Relaxed structures: amorphous Si54La35Mg11 oxide

A learned potential made each cell by melting and quenching, and DFT then relaxed it at 0 K.

A cell of the glass, with its volume free (La12Mg4O62Si20), relaxed in r2SCAN+rVV10:
98
Lattice="11.1787 0 0 0 11.1787 0 0 0 11.1787" pbc="T T T"
O 5.778 3.762 0.235
O 1.219 9.184 0.19
O 4.146 10.425 0.29
O 3.144 3.165 0.412
O 0.275 0.517 0.492
O 9.429 3.388 0.525
O 6.343 9.147 0.473
Si 11.159 10.157 0.655
Si 5.717 10.658 0.665
O 4.21 7.569 0.788
La 8.009 5.459 1.036
O 9.735 7.171 1.031
O 0.675 3.356 1.272
Mg 2.895 9.202 1.392
Si 2.23 3.563 1.699
O 10.608 9.605 2.103
O 2.428 11.031 2.116
Mg 4.134 6.142 2.158
Si 10.48 7.937 2.224
O 5.816 11.145 2.214
O 2.53 5.015 2.271
O 0.784 7.442 2.481
O 7.749 3.883 2.744
O 2.479 2.445 2.828
O 7.241 6.725 2.775
La 9.843 2.495 2.986
O 8.11 1.032 3.142
O 5.176 4.859 3.22
Si 2.069 0.876 3.297
Si 6.531 0.857 3.355
Mg 1.206 5.874 3.411
O 5.735 2.292 3.481
Si 6.372 3.812 3.584
O 9.559 7.939 3.589
O 0.465 0.89 3.65
O 3.651 7.181 3.738
O 10.94 4.655 3.763
Si 8.001 7.568 3.889
O 7.041 8.892 4.113
O 2.095 9.281 4.392
O 3.004 0.864 4.623
La 10.954 10.001 4.663
O 6.238 0.111 4.814
Si 2.75 7.916 4.863
La 3.503 3.316 5.149
O 6.543 4.12 5.178
La 5.548 6.5 5.217
Si 11.008 4.175 5.335
O 1.586 6.746 5.268
O 7.973 6.804 5.332
Si 7.113 10.014 5.326
O 9.711 3.197 5.455
O 1.324 3.66 5.599
O 8.698 10.175 5.647
O 3.699 8.156 6.181
O 10.744 8.082 6.286
O 4.125 5.287 6.422
O 10.72 5.455 6.385
La 3.54 10.711 6.358
Si 0.491 6.796 6.54
O 1.144 10.488 6.474
O 6.396 9.358 6.637
O 3.991 2.047 6.933
La 8.023 4.098 6.937
La 8.6 8.215 7.179
O 0.039 1.211 7.808
O 6.712 6.451 7.842
Si 0.689 10.897 7.936
O 6.47 2.507 8.049
O 1.225 6.861 7.99
O 5.006 0.187 8.224
Si 5.008 1.803 8.155
La 3.675 6.552 8.223
O 9.295 3.022 8.481
O 10.602 9.942 8.481
Mg 6.092 9.884 8.648
Si 10.383 1.981 8.928
O 8.015 9.86 8.917
O 1.996 10.895 8.855
Si 7.383 6.284 9.31
O 8.84 7.072 9.27
O 4.958 8.408 9.424
Si 9.373 10.399 9.52
O 4.366 2.359 9.6
O 9.433 0.836 9.695
O 7.711 4.766 9.663
O 3.938 5.034 9.867
O 0.253 2.653 9.979
La 11.07 7.342 10.123
La 7.45 2.438 10.278
Si 4.393 3.697 10.602
O 6.511 6.783 10.648
O 11.153 5.21 10.666
O 6.481 0.463 10.843
La 2.483 0.74 10.868
Si 5.407 8.012 10.941
O 9.868 9.674 10.881
Si 10.928 3.711 11.135

A cell of the glass, with its volume free (La14Mg4O65Si20), relaxed in r2SCAN+rVV10:
103
Lattice="11.1083 0 0 0 11.1083 0 0 0 11.1083" pbc="T T T"
O 3.682 4.699 0.082
O 10.284 5.61 0.116
Si 0.842 5.433 0.181
O 3.801 1.943 0.358
O 3.988 7.692 0.378
Si 4.503 3.373 0.466
La 6.585 7.511 0.54
O 10.139 1.655 0.621
O 0.91 3.884 0.635
Si 3.991 9.284 0.749
Si 9.361 0.269 0.798
O 7.773 0.466 0.904
La 0.355 8.733 1.187
O 1.357 6.523 1.291
O 5.444 9.814 1.263
O 7.234 4.895 1.547
O 8.724 8.26 1.476
La 9.378 3.633 1.63
O 2.76 9.518 1.817
O 4.87 3.688 2.087
La 3.485 6.013 2.226
O 10.113 10.735 2.168
Si 6.419 4.011 2.612
O 1.091 1.196 2.735
O 5.421 7.382 2.709
La 6.742 0.045 3.002
O 7.262 2.693 2.989
Si 8.765 8.074 3.065
O 10.72 4.449 3.184
Si 10.763 0.684 3.302
O 10.413 7.954 3.382
O 8.182 6.624 3.517
Mg 3.559 10.227 3.466
O 9.651 1.79 3.584
O 4.589 0.827 3.695
O 2.335 4.562 3.934
O 8.122 9.28 3.904
O 6.146 4.888 3.966
La 2.767 2.166 4.108
Si 0.702 4.605 4.322
Si 5.104 7.775 4.267
O 3.713 6.979 4.539
O 5.013 9.381 4.483
Si 7.186 5.964 4.626
O 10.95 10.846 4.651
Si 11.052 7.571 4.84
O 0.6 6.127 4.895
O 2.484 10.867 4.949
O 1.173 8.61 5.06
O 7.236 0.449 5.234
O 6.271 7.158 5.239
La 8.346 2.656 5.441
O 0.6 3.529 5.527
Si 1.128 10.207 5.481
O 8.076 5.229 5.735
Mg 3.115 5.64 5.806
O 9.982 7.716 6.038
La 5.11 0.321 6.105
O 6.02 2.713 6.101
La 8.613 9.913 6.246
O 3.112 2.012 6.411
O 0.813 10.227 7.038
O 4.362 4.721 7.088
Mg 8.664 6.524 7.054
O 9.342 0.804 7.213
Si 5.426 3.54 7.344
O 1.936 6.001 7.303
O 9.339 3.352 7.533
O 7.561 8.078 7.497
La 0.572 4.059 7.839
O 6.305 10.35 7.894
Si 3.234 1.822 8.003
La 0.639 7.786 8.077
O 3.357 0.182 8.251
O 4.798 2.274 8.316
O 6.607 4.101 8.311
Si 9.269 1.971 8.385
O 9.764 9.36 8.419
O 9.977 5.911 8.454
Mg 10.929 11.022 8.501
Si 6.669 8.886 8.568
O 2.712 8.637 8.733
O 2.192 2.596 8.913
O 10.741 1.828 9.102
La 3.784 6.37 9.247
O 7.981 1.693 9.319
O 5.466 8.122 9.253
Si 2.745 10.145 9.281
O 1.411 5.76 9.818
O 1.313 10.66 9.847
Si 6.725 4.399 9.896
Si 9.325 5.886 9.942
Si 9.272 8.892 9.914
O 7.601 9.444 9.895
La 6.215 0.613 10.135
O 8.504 7.283 10.055
O 8.329 4.591 10.161
O 5.947 5.748 10.217
O 10.768 8.098 10.3
O 3.798 10.247 10.531
O 5.976 3.189 10.769
O 9.792 10.241 10.839
La 1.38 1.757 11.082

A cell of the glass, with its volume free (La12Mg4O62Si20), relaxed in r2SCAN+rVV10:
98
Lattice="11.1468 0 0 0 11.1468 0 0 0 11.1468" pbc="T T T"
O 3.297 0.957 0.003
O 0.367 6.387 0.148
O 0.572 0.563 0.192
Si 4.531 10.998 0.17
Mg 5.01 5.312 0.348
O 2.601 8.445 0.379
O 5.455 3.337 0.523
O 10.192 3.448 0.467
La 9.583 1.213 0.593
O 5.781 0.742 0.755
O 8.993 6.964 0.871
Si 10.549 6.784 1.353
Si 6.018 2.189 1.537
O 4.299 10.11 1.54
Si 3.003 9.12 1.746
O 7.596 2.094 1.849
La 7.003 9.777 1.775
O 10.991 8.291 1.895
La 3.133 3.727 2.164
O 4.616 5.663 2.264
O 5.927 7.981 2.278
O 1.871 10.162 2.281
O 1.04 3.286 2.564
O 10.497 5.873 2.696
O 9.137 10.009 2.703
O 10.191 1.465 2.894
O 5.097 2.418 2.9
O 3.365 8.032 2.919
Si 4.766 7.143 2.967
Si 10.323 9.068 3.171
Si 0.315 2.227 3.489
Mg 8.359 1.534 3.62
O 7.946 6.164 3.554
O 6.744 0.158 3.741
Si 1.653 10.661 3.795
O 1.494 1.133 3.935
Si 9.476 6.31 3.898
La 6.338 4.721 4.085
O 0.247 9.868 4.192
O 8.351 3.36 4.316
O 9.902 7.882 4.272
O 5.031 6.842 4.53
O 3.368 3.909 4.698
O 2.938 10.34 4.692
O 10.978 2.906 4.94
Si 9.583 3.728 5.245
O 9.86 5.357 5.187
La 4.188 1.336 5.269
Si 7.182 11.015 5.262
O 7.504 9.447 5.517
O 8.469 0.784 5.621
La 3.81 8.39 5.845
O 2.233 6.9 6.047
O 5.84 3.08 6.075
O 5.991 0.223 6.322
Si 3.01 4.085 6.253
O 6.81 5.465 6.392
La 10.536 9.099 6.576
O 9.345 3.467 6.83
O 1.538 4.652 6.81
O 2.918 2.569 6.889
O 8.466 7.802 6.995
Si 7.236 8.834 7.016
O 0.781 0.263 7.06
Si 5.8 4.408 7.057
O 4.197 4.848 7.137
Si 1.385 6.281 7.254
O 10.999 6.85 7.277
O 5.682 8.65 7.33
O 3.531 10.857 7.25
O 1.634 9.025 7.519
La 0.424 2.544 7.574
La 8.898 5.729 7.68
Si 2.021 10.596 7.723
La 7.468 1.847 7.763
O 7.725 9.922 8.234
Mg 5.237 10.552 8.272
O 6.301 3.966 8.52
O 5.604 1.284 8.838
O 1.911 6.385 8.793
O 10.182 9.358 8.984
O 10.976 4.353 9.16
O 9.158 2.464 9.446
La 4.232 2.903 9.447
O 1.945 10.72 9.377
O 1.781 2.209 9.514
Si 8.647 9.31 9.521
O 8.267 7.691 9.663
La 1.103 8.348 9.913
Si 9.769 3.837 10.146
O 8.706 5.144 10.077
O 4.892 10.068 10.114
Mg 1.414 5.078 10.243
Si 1.802 0.857 10.403
Si 8.032 6.495 10.794
O 8.367 10.172 10.845
O 3.17 4.564 11.008
O 6.514 6.297 11.058

A cell of the glass, with its volume free (La14Mg4O65Si20), relaxed in r2SCAN+rVV10:
103
Lattice="11.3764 0 0 0 11.3764 0 0 0 11.3764" pbc="T T T"
Si 4.265 0.995 0.147
O 3.893 8.771 0.389
O 7.5 10.4 0.44
Si 9.53 1.462 0.475
O 6.485 7.978 0.532
La 1.155 1.443 0.607
Si 7.825 8.887 0.743
O 3.412 2.204 0.779
La 3.756 4.583 0.843
O 1.954 10.423 0.833
O 10.429 2.786 0.866
O 10.385 0.233 1.103
O 8.088 1.827 1.098
O 4.456 11.191 1.319
O 6.146 3.903 1.389
O 1.5 4.639 1.375
Si 3.362 9.932 1.443
Mg 6.703 0.424 1.577
O 10.544 5.31 2.134
O 8.288 8.661 2.318
O 5.565 1.701 2.739
La 8.94 3.728 2.726
Si 0.663 5.042 2.7
Si 5.723 3.293 2.845
O 3.431 9.637 3.002
O 1.365 1.332 3.098
O 4.366 4.135 3.234
La 9.945 10.812 3.258
O 7.59 11.194 3.276
O 1.281 6.352 3.433
O 10.16 1.843 3.631
O 6.143 7.568 3.663
Si 7.706 7.941 3.652
O 0.675 3.814 3.82
O 6.846 3.796 3.943
O 8.641 6.635 3.896
La 3.799 0.68 4.017
Si 0.334 2.158 4.049
Mg 4.628 8.743 4.201
O 3.581 7.125 4.501
Si 7.148 10.6 4.702
Si 2.031 6.831 4.797
O 7.922 9.085 4.84
La 5.312 5.615 4.891
O 5.569 10.355 4.85
O 9.374 4.35 5.013
O 11.188 10.217 4.982
Si 8.934 5.865 5.339
O 1.382 8.19 5.414
O 5.625 1.735 5.604
O 0.542 2.054 5.644
O 3.149 2.521 5.575
O 2.334 10.834 5.568
O 8.113 0.099 5.736
Si 1.113 9.777 5.815
Mg 1.583 3.783 5.856
O 1.813 5.719 5.959
O 7.42 5.812 6.012
La 7.666 3.083 6.333
O 9.845 6.783 6.286
Si 4.516 2.505 6.472
O 5.108 4.024 6.751
O 5.204 7.552 7.114
Si 8.259 0.03 7.377
La 1.815 1.007 7.381
O 0.916 9.663 7.453
La 7.791 7.726 7.561
La 0.449 7.13 7.659
O 9.828 0.249 7.801
O 4.14 1.661 7.815
O 1.737 3.359 7.772
O 7.413 1.295 7.928
O 7.51 10.083 7.915
O 3.947 9.997 7.967
O 8.564 4.173 8.111
Si 4.308 8.439 8.145
O 2.969 7.624 8.592
La 4.778 5.438 8.73
La 5.572 0.12 8.879
O 9.734 7.618 8.855
O 7.09 6.166 9.108
Si 1.658 4.012 9.235
O 0.766 5.39 9.17
Si 10.341 0.149 9.357
Si 7.701 4.665 9.375
O 0.573 0.331 9.509
O 6.301 3.8 9.579
O 5.297 8.51 9.555
O 3.131 4.309 9.867
La 2 9.654 9.859
O 9.933 10.069 9.877
O 9.518 1.264 10.227
Si 10.124 8.496 10.155
O 3.487 0.298 10.28
O 0.84 3.114 10.307
O 0.305 8.137 10.394
O 8.484 4.41 10.8
O 4.622 6.375 10.997
O 5.784 1.315 11.093
La 10.77 4.891 11.08
Si 5.116 7.891 11.076
Mg 6.922 2.961 11.252
O 9.077 8.157 11.351

A cell of the glass, with its volume free (La12Mg4O62Si20), relaxed in r2SCAN+rVV10:
98
Lattice="11.0703 0 0 0 11.0703 0 0 0 11.0703" pbc="T T T"
O 4.61 4.998 0.07
O 7.821 11.036 0.079
O 1.172 5.275 0.313
O 3.824 9.212 0.26
O 1.421 10.055 0.342
O 6.966 3.716 0.435
O 10.028 9.588 0.426
O 9.672 4.684 0.644
Si 2.984 10.548 0.597
O 4.65 2.449 0.747
Si 5.45 3.913 0.974
Si 10.78 2.044 1.101
O 9.154 2.054 1.066
Si 0.026 4.825 1.398
Si 0.175 10.138 1.368
Si 7.117 7.917 1.538
O 7.792 6.434 1.607
Mg 8.331 3.68 1.871
O 5.571 7.941 1.859
O 3.179 0.079 2.049
O 11.025 0.578 1.963
O 0.308 3.3 1.985
O 5.235 4.314 2.526
O 8.005 8.881 2.5
O 11.063 5.897 2.577
O 0.311 9.123 2.592
La 8.02 0.285 2.656
O 6.952 2.279 2.889
La 4.451 1.595 3.194
O 2.397 7.476 3.18
La 4.496 6.578 3.262
O 8.847 4.483 3.668
La 9.138 7.045 3.658
Si 1.318 8.52 3.749
Mg 1.211 5.867 4.11
O 6.002 0.049 4.196
O 2.861 4.908 4.326
O 9.407 10.492 4.293
O 2.303 2.294 4.528
O 10.194 2.412 4.495
La 6.719 3.866 4.629
O 1.952 9.758 4.563
La 0.587 0.752 4.675
O 6.948 6.466 4.661
O 0.375 7.611 4.71
Si 9.791 3.893 4.902
O 4.566 3.02 5.223
Si 3.04 3.578 5.206
O 10.848 5.056 5.3
O 4.717 7.458 5.524
Si 6.295 0.197 5.789
Si 9.096 9.882 5.754
O 9.199 8.285 5.907
Si 6.076 6.687 6.059
O 6.639 1.72 6.196
O 8.714 3.792 6.201
O 7.614 10.349 6.292
O 5.791 5.13 6.462
La 3.169 8.992 6.481
O 10.243 10.694 6.609
O 5.146 10.549 6.704
O 2.624 3.932 6.801
O 2.191 6.631 6.788
O 1.658 0.276 6.895
La 10.774 6.842 7.031
O 6.684 7.534 7.3
Si 2.606 5.35 7.645
Si 0.462 10.498 7.587
O 10.686 2.856 7.687
O 0.788 8.904 7.734
La 5.79 3.172 7.842
Si 9.288 3.626 7.793
O 9.46 5.199 8.255
La 6.441 9.397 8.38
O 3.964 5.463 8.519
O 3.915 9.062 8.697
La 1.419 2.099 8.797
O 8.161 2.937 8.755
O 1.412 5.204 8.793
O 0.245 11.003 9.081
O 3.808 2.73 9.21
O 6.417 5.152 9.239
O 8.913 9.368 9.187
O 5.935 1.389 9.734
Si 5.014 5.71 9.729
Mg 11.018 9.11 9.678
O 10.914 7.105 9.829
Si 1.184 6.227 10.087
O 5.091 7.301 10.058
Si 3.744 8.232 10.058
O 2.428 7.286 10.154
Si 4.471 1.748 10.304
La 8.395 5.871 10.26
O 3.369 0.559 10.5
Mg 7.752 1.95 10.496
Si 8.55 9.688 10.722
O 0.489 2.032 10.811
O 7.55 8.398 11.044

A cell of the glass, with its volume free (La14Mg4O65Si20), relaxed in r2SCAN+rVV10:
103
Lattice="11.2319 0 0 0 11.2319 0 0 0 11.2319" pbc="T T T"
O 4.839 0.004 0.031
O 0.187 1.166 0
O 3.132 6.868 0.177
Si 3.331 10.84 0.514
La 7.182 1.627 0.679
O 8.951 7.078 0.828
Si 10.527 11.167 0.763
O 3.835 3.805 0.924
O 9.124 0.659 1.026
O 3.414 9.341 1.076
O 6.301 4.659 1.166
Si 3.264 7.759 1.518
O 0.045 5.498 1.571
O 2.949 0.672 1.653
La 10.97 8.147 1.805
Mg 2.688 2.589 1.872
O 0.792 3.118 2.04
Si 5.072 3.922 1.966
O 0.116 10.836 2.118
O 6.557 11.033 2.106
O 4.621 7.27 2.314
O 5.629 2.442 2.401
O 1.992 7.727 2.523
La 7.607 6.169 2.579
Si 0.103 4.451 2.795
O 9.744 3.892 2.949
O 8.983 9.678 2.889
O 6.703 8.543 2.98
Si 7.387 10.018 2.975
O 4.683 4.583 3.392
La 4.319 0.31 3.677
La 0.592 1.176 3.735
Si 5.281 7.962 3.661
O 2.862 2.279 3.811
O 9.492 6.806 3.824
O 8.206 1.943 3.911
O 11.179 9.017 4.033
O 0.764 4.694 4.247
O 4.305 9.119 4.158
Mg 5.925 3.375 4.336
Si 8.879 3.418 4.261
Si 9.821 9.798 4.338
O 7.597 4.407 4.368
O 7.316 10.665 4.508
O 5.904 6.874 4.665
O 2.256 10.914 4.661
O 9.981 0.04 4.908
Si 7.375 1.004 4.967
O 5.85 1.544 4.98
La 1.983 8.452 4.988
La 3.033 4.124 5.199
Si 9.574 7.255 5.392
O 8.965 8.818 5.414
O 9.849 3.244 5.522
O 0.915 1.326 6.108
O 5.226 3.859 6.139
O 2.696 6.384 6.1
O 11.058 7.245 6.097
Si 2.049 0.156 6.27
O 8.754 6.24 6.365
O 7.806 1.059 6.507
La 11.04 4.938 6.693
La 6.449 5.734 6.718
Mg 7.831 10.052 6.651
O 5.884 10.396 6.687
O 3.426 0.827 6.789
O 1.495 9.974 6.866
O 4.011 8.395 6.996
La 10.077 1.215 7.226
O 1.812 3.827 7.385
La 5.376 1.812 7.499
Si 3.225 7.005 7.52
Si 5.194 9.308 7.599
O 9.392 10.283 7.738
O 6.513 8.321 8.048
O 4.396 6.122 8.191
O 9.844 3.52 8.383
O 1.971 7.393 8.457
O 7.145 4.242 8.647
La 11.088 9.164 8.592
O 0.359 0.223 8.787
Si 2.397 3.571 8.874
O 3.99 3.354 8.965
O 4.681 10.039 8.968
Si 8.582 4.008 9.329
O 6.437 0.882 9.533
O 8.707 7.903 9.492
Si 7.083 8.166 9.625
O 1.682 2.293 9.653
O 1.753 4.721 9.868
Si 1.194 0.789 9.99
O 9.296 5.381 9.976
Si 5.728 10.746 9.996
Mg 1.663 6.617 10.183
La 4.837 5.269 10.376
O 6.401 6.942 10.355
O 11.061 7.206 10.439
O 6.838 9.608 10.356
Si 9.469 6.889 10.545
O 2.326 10.976 10.472
O 8.681 3.063 10.655
La 11.065 3.665 11.064
O 10.614 9.816 11.108
